Relaxed surfaces of HN3Mo3 (P321)

Miller indices refer to the conventional cell with roughly a = 5.0 Å, c = 18.9 Å. A slab's termination, or an adsorbate's site, needn't be the most stable one. Unless it was free, the lattice is the bulk crystal's, which may come from another functional.

A (0001) slab with H added as an adsorbate (7 H, 18 Mo and 18 N atoms), relaxed in RPBE with the first 35 atoms held:
43
Lattice="4.9733 0 0 -2.4866 4.307 0 0 0 33.7036" pbc="T T F"
H 0 0 6.312
H 0 2.871 6.303
N 0 0 7.334
N 0 2.871 7.325
H 2.487 1.436 7.532
Mo -0.788 1.437 8.614
Mo 1.636 2.906 8.614
Mo -0.848 4.271 8.614
N 2.487 1.436 9.927
N 0 0 10.038
N 0 2.871 10.029
Mo -0.829 1.438 11.47
Mo 1.656 2.87 11.47
Mo -0.827 4.306 11.47
N 0.825 1.439 12.903
N -1.653 2.873 12.903
N 0.828 4.302 12.903
Mo 1.669 0.003 14.315
Mo 4.137 1.444 14.315
Mo 1.655 2.861 14.315
N 0 2.871 15.75
H 0 0 15.751
N 2.487 1.436 15.753
Mo -0.832 1.446 17.187
Mo 1.65 2.863 17.187
Mo -0.818 4.304 17.187
N 3.314 0.005 18.599
N 0.834 1.434 18.599
N 3.312 2.868 18.599
Mo 1.66 0.001 20.032
Mo 4.142 1.437 20.032
Mo 1.658 2.869 20.032
N 0 0 21.464
N 2.487 1.436 21.474
N 0 2.871 21.575
Mo 1.637 0.037 22.888
Mo 4.123 1.4 22.888
Mo 1.7 2.871 22.888
H 0 2.872 23.971
N 0 0 24.17
N 2.487 1.436 24.176
H 0 0 25.192
H 2.487 1.436 25.199

A (0001) slab (6 H, 18 Mo and 18 N atoms), relaxed in RPBE with the first 35 atoms held:
42
Lattice="4.9733 0 0 -2.4866 4.307 0 0 0 33.7036" pbc="T T F"
H 0 0 6.312
H 0 2.871 6.303
N 0 0 7.334
N 0 2.871 7.325
H 2.487 1.436 7.532
Mo -0.788 1.437 8.614
Mo 1.636 2.906 8.614
Mo -0.848 4.271 8.614
N 2.487 1.436 9.927
N 0 0 10.038
N 0 2.871 10.029
Mo -0.829 1.438 11.47
Mo 1.656 2.87 11.47
Mo -0.827 4.306 11.47
N 0.825 1.439 12.903
N -1.653 2.873 12.903
N 0.828 4.302 12.903
Mo 1.669 0.003 14.315
Mo 4.137 1.444 14.315
Mo 1.655 2.861 14.315
N 0 2.871 15.75
H 0 0 15.751
N 2.487 1.436 15.753
Mo -0.832 1.446 17.187
Mo 1.65 2.863 17.187
Mo -0.818 4.304 17.187
N 3.314 0.005 18.599
N 0.834 1.434 18.599
N 3.312 2.868 18.599
Mo 1.66 0.001 20.032
Mo 4.142 1.437 20.032
Mo 1.658 2.869 20.032
N 0 0 21.464
N 2.487 1.436 21.474
N 0 2.871 21.575
Mo 1.615 0.026 22.888
Mo 4.143 1.386 22.888
Mo 1.702 2.895 22.888
H 0 2.871 23.979
N 0 0 24.079
N 2.487 1.436 24.138
H 2.487 1.436 25.159

A (0001) slab with OH added as an adsorbate (7 H, 18 Mo, 18 N and 1 O atoms), relaxed in RPBE with the first 34 atoms held:
44
Lattice="4.9733 0 0 -2.4866 4.307 0 0 0 33.7036" pbc="T T F"
H 2.487 1.436 6.045
N 0 0 7.124
N 2.487 1.436 7.066
H 0 2.871 7.221
Mo 1.615 0.026 8.316
Mo 4.143 1.386 8.316
Mo 1.702 2.895 8.316
N 0 2.871 9.628
N 0 0 9.739
N 2.487 1.436 9.73
Mo 1.66 0.001 11.171
Mo 4.142 1.437 11.171
Mo 1.658 2.869 11.171
N 3.314 0.005 12.604
N 0.834 1.434 12.604
N 3.312 2.868 12.604
Mo -0.832 1.446 14.016
Mo 1.65 2.863 14.016
Mo -0.818 4.304 14.016
H 0 0 15.452
N 2.487 1.436 15.451
N 0 2.871 15.454
Mo 1.669 0.003 16.889
Mo 4.137 1.444 16.889
Mo 1.655 2.861 16.889
N 0.825 1.439 18.301
N -1.653 2.873 18.301
N 0.828 4.302 18.301
Mo -0.829 1.438 19.734
Mo 1.656 2.87 19.734
Mo -0.827 4.306 19.734
N 0 0 21.166
N 0 2.871 21.175
N 2.487 1.436 21.277
Mo 4.153 1.409 22.538
Mo 1.63 2.869 22.538
Mo -0.849 4.276 22.732
H 2.724 1.854 23.61
N 0.014 2.73 23.806
N 2.356 4.252 23.802
H -0.013 0.028 24.814
H 0.01 2.876 24.818
O 1.995 0.496 24.917
H 2.145 1.43 25.129

A (0001) slab with OH added as an adsorbate (7 H, 18 Mo, 18 N and 1 O atoms), relaxed in RPBE with the first 35 atoms held:
44
Lattice="4.9733 0 0 -2.4866 4.307 0 0 0 33.7036" pbc="T T F"
H 0 0 6.312
H 0 2.871 6.303
N 0 0 7.334
N 0 2.871 7.325
H 2.487 1.436 7.532
Mo -0.788 1.437 8.614
Mo 1.636 2.906 8.614
Mo -0.848 4.271 8.614
N 2.487 1.436 9.927
N 0 0 10.038
N 0 2.871 10.029
Mo -0.829 1.438 11.47
Mo 1.656 2.87 11.47
Mo -0.827 4.306 11.47
N 0.825 1.439 12.903
N -1.653 2.873 12.903
N 0.828 4.302 12.903
Mo 1.669 0.003 14.315
Mo 4.137 1.444 14.315
Mo 1.655 2.861 14.315
N 0 2.871 15.75
H 0 0 15.751
N 2.487 1.436 15.753
Mo -0.832 1.446 17.187
Mo 1.65 2.863 17.187
Mo -0.818 4.304 17.187
N 3.314 0.005 18.599
N 0.834 1.434 18.599
N 3.312 2.868 18.599
Mo 1.66 0.001 20.032
Mo 4.142 1.437 20.032
Mo 1.658 2.869 20.032
N 0 0 21.464
N 2.487 1.436 21.474
N 0 2.871 21.575
Mo 1.68 2.882 22.847
Mo 4.149 1.403 22.853
Mo 1.612 0.002 23.003
N 4.853 0.028 24.05
H 0.369 2.357 23.963
N 2.498 1.512 24.085
O -0.499 3.503 24.983
H 2.559 1.451 25.101
H -1.242 3.881 25.496

A (0001) slab with OH added as an adsorbate (7 H, 18 Mo, 18 N and 1 O atoms), relaxed in RPBE with the first 35 atoms held:
44
Lattice="4.9733 0 0 -2.4866 4.307 0 0 0 33.7036" pbc="T T F"
H 0 0 6.312
H 0 2.871 6.303
N 0 0 7.334
N 0 2.871 7.325
H 2.487 1.436 7.532
Mo -0.788 1.437 8.614
Mo 1.636 2.906 8.614
Mo -0.848 4.271 8.614
N 2.487 1.436 9.927
N 0 0 10.038
N 0 2.871 10.029
Mo -0.829 1.438 11.47
Mo 1.656 2.87 11.47
Mo -0.827 4.306 11.47
N 0.825 1.439 12.903
N -1.653 2.873 12.903
N 0.828 4.302 12.903
Mo 1.669 0.003 14.315
Mo 4.137 1.444 14.315
Mo 1.655 2.861 14.315
N 0 2.871 15.75
H 0 0 15.751
N 2.487 1.436 15.753
Mo -0.832 1.446 17.187
Mo 1.65 2.863 17.187
Mo -0.818 4.304 17.187
N 3.314 0.005 18.599
N 0.834 1.434 18.599
N 3.312 2.868 18.599
Mo 1.66 0.001 20.032
Mo 4.142 1.437 20.032
Mo 1.658 2.869 20.032
N 0 0 21.464
N 2.487 1.436 21.474
N 0 2.871 21.575
H 0.792 4.263 22.73
Mo 1.543 0.032 22.933
Mo 4.15 1.402 22.927
Mo 1.741 2.832 22.922
N 2.488 1.422 24.191
N 2.489 4.29 24.153
O -0.003 2.859 24.295
H 2.491 1.424 25.213
H -0.04 2.805 25.264

A (0001) slab with OH added as an adsorbate (7 H, 18 Mo, 18 N and 1 O atoms), relaxed in RPBE with the first 34 atoms held:
44
Lattice="4.9733 0 0 -2.4866 4.307 0 0 0 33.7036" pbc="T T F"
H 2.487 1.436 6.045
N 0 0 7.124
N 2.487 1.436 7.066
H 0 2.871 7.221
Mo 1.615 0.026 8.316
Mo 4.143 1.386 8.316
Mo 1.702 2.895 8.316
N 0 2.871 9.628
N 0 0 9.739
N 2.487 1.436 9.73
Mo 1.66 0.001 11.171
Mo 4.142 1.437 11.171
Mo 1.658 2.869 11.171
N 3.314 0.005 12.604
N 0.834 1.434 12.604
N 3.312 2.868 12.604
Mo -0.832 1.446 14.016
Mo 1.65 2.863 14.016
Mo -0.818 4.304 14.016
H 0 0 15.452
N 2.487 1.436 15.451
N 0 2.871 15.454
Mo 1.669 0.003 16.889
Mo 4.137 1.444 16.889
Mo 1.655 2.861 16.889
N 0.825 1.439 18.301
N -1.653 2.873 18.301
N 0.828 4.302 18.301
Mo -0.829 1.438 19.734
Mo 1.656 2.87 19.734
Mo -0.827 4.306 19.734
N 0 0 21.166
N 0 2.871 21.175
N 2.487 1.436 21.277
Mo -0.814 1.435 22.571
Mo 1.652 2.886 22.568
Mo -0.837 4.294 22.568
N 0 2.873 23.838
N -2.486 4.306 23.836
H 0.026 2.875 24.859
H -2.458 4.301 24.857
H 2.2 1.467 25.41
O 1.857 1.501 26.328
H 2.647 1.401 26.882
